Relaxed crystal structures

Na4UO5 (I4/m), relaxed in r2SCAN:
{"group": "I4/m", "cell": {"a": 7.487, "c": 4.633}, "sites": [["Na", "8h", 0.1953, 0.4045, 0], ["U", "2a", 0, 0, 0], ["O", "2b", 0, 0, 0.5], ["O", "8h", 0.2582, 0.0795, 0]]}

Rb4UO5 (I4), relaxed in r2SCAN:
{"group": "I4", "cell": {"a": 8.744, "c": 5.469}, "sites": [["Rb", "8c", 0.1991, 0.4006, 0.98], ["U", "2a", 0, 0, 0], ["O", "2a", 0, 0, 0.388], ["O", "8c", 0.2188, 0.0732, -0.0203]]}

Cs2U2O7 (C2/m), relaxed in r2SCAN:
{"group": "C2/m", "cell": {"a": 14.573, "b": 4.338, "c": 7.557, "beta": 113.61}, "sites": [["Cs", "4i", 0.3977, 0, 0.5846], ["U", "4i", 0.1473, 0, -0.0082], ["O", "4i", 0.1997, 0, 0.259], ["O", "4i", 0.0889, 0, 0.7244], ["O", "4i", 0.3093, 0, 0.0043], ["O", "2a", 0, 0, 0]]}

Rb2U2O7 (C2/m), relaxed in r2SCAN:
{"group": "C2/m", "cell": {"a": 14.535, "b": 4.306, "c": 7.116, "beta": 112.55}, "sites": [["Rb", "4i", 0.3919, 0, 0.564], ["U", "4i", 0.1468, 0, -0.0072], ["O", "4i", 0.196, 0, 0.2748], ["O", "4i", 0.0912, 0, 0.711], ["O", "4i", 0.3095, 0, 0.0059], ["O", "2a", 0, 0, 0]]}

Tl2U2O7 (C2/m), relaxed in r2SCAN:
{"group": "C2/m", "cell": {"a": 14.393, "b": 4.325, "c": 6.926, "beta": 111.75}, "sites": [["Tl", "4i", 0.3861, 0, 0.545], ["U", "4i", 0.1478, 0, -0.0031], ["O", "4i", 0.1995, 0, 0.2892], ["O", "4i", 0.0984, 0, 0.7092], ["O", "4i", 0.3086, 0, 0.0047], ["O", "2a", 0, 0, 0]]}

Rb4UO5 (I4/m), relaxed in r2SCAN:
{"group": "I4/m", "cell": {"a": 10.329, "c": 4.442}, "sites": [["Rb", "8h", 0.2448, 0.3995, 0], ["U", "2a", 0, 0, 0], ["O", "2b", 0, 0, 0.5], ["O", "8h", 0.1836, 0.9257, 0]]}

Cs4UO5 (I4/m), relaxed in r2SCAN:
{"group": "I4/m", "cell": {"a": 10.782, "c": 4.486}, "sites": [["Cs", "8h", 0.236, 0.4105, 0], ["U", "2a", 0, 0, 0], ["O", "2b", 0, 0, 0.5], ["O", "8h", 0.1693, 0.9156, 0]]}
